Relaxed crystal structures

La3As2Se (Immm), relaxed in r2SCAN+rVV10:
{"group": "Immm", "cell": {"a": 4.343, "b": 6.139, "c": 13.034}, "sites": [["La", "2a", 0, 0, 0], ["La", "4i", 0, 0, 0.3288], ["As", "4j", 0.5, 0, 0.1656], ["Se", "2d", 0.5, 0, 0.5]]}

Sn3Te2Se (P-3m1), relaxed in PBEsol:
{"group": "P-3m1", "cell": {"a": 4.371, "c": 10.637}, "sites": [["Sn", "1a", 0, 0, 0], ["Sn", "2d", "1/3", "2/3", 0.3487], ["Te", "2d", "1/3", "2/3", 0.8259], ["Se", "1b", 0, 0, 0.5]]}

La3Bi2Se (P-3m1), relaxed in r2SCAN+rVV10:
{"group": "P-3m1", "cell": {"a": 4.565, "c": 11.129}, "sites": [["La", "1a", 0, 0, 0], ["La", "2d", "1/3", "2/3", 0.3482], ["Bi", "2d", "1/3", "2/3", 0.8245], ["Se", "1b", 0, 0, 0.5]]}

Y3Sb2Se (Immm), relaxed in r2SCAN+rVV10:
{"group": "Immm", "cell": {"a": 4.276, "b": 6.056, "c": 12.797}, "sites": [["Y", "2a", 0, 0, 0], ["Y", "4i", 0, 0, 0.3382], ["Sb", "4j", 0.5, 0, 0.1683], ["Se", "2d", 0.5, 0, 0.5]]}

Lu3SeS2 (P-3m1), relaxed in r2SCAN+rVV10:
{"group": "P-3m1", "cell": {"a": 3.839, "c": 9.38}, "sites": [["Lu", "1a", 0, 0, 0], ["Lu", "2d", "1/3", "2/3", 0.3145], ["Se", "1b", 0, 0, 0.5], ["S", "2d", "1/3", "2/3", 0.8394]]}

LuS (Fm-3m), relaxed in r2SCAN+rVV10:
{"group": "Fm-3m", "cell": {"a": 5.341}, "sites": [["Lu", "4a", 0, 0, 0], ["S", "4b", 0.5, 0.5, 0.5]]}

Lu3As2Se (P-3m1), relaxed in r2SCAN+rVV10:
{"group": "P-3m1", "cell": {"a": 3.986, "c": 9.759}, "sites": [["Lu", "1a", 0, 0, 0], ["Lu", "2d", "1/3", "2/3", 0.3217], ["As", "2d", "1/3", "2/3", 0.8333], ["Se", "1b", 0, 0, 0.5]]}

Zr2As3Se (P4mm), relaxed in r2SCAN+rVV10:
{"group": "P4mm", "cell": {"a": 3.792, "c": 8.066}, "sites": [["Zr", "1a", 0, 0, 0], ["Zr", "1b", 0.5, 0.5, 0.4695], ["As", "1a", 0, 0, 0.3574], ["As", "2c", 0.5, 0, 0.7363], ["Se", "1b", 0.5, 0.5, 0.1138]]}
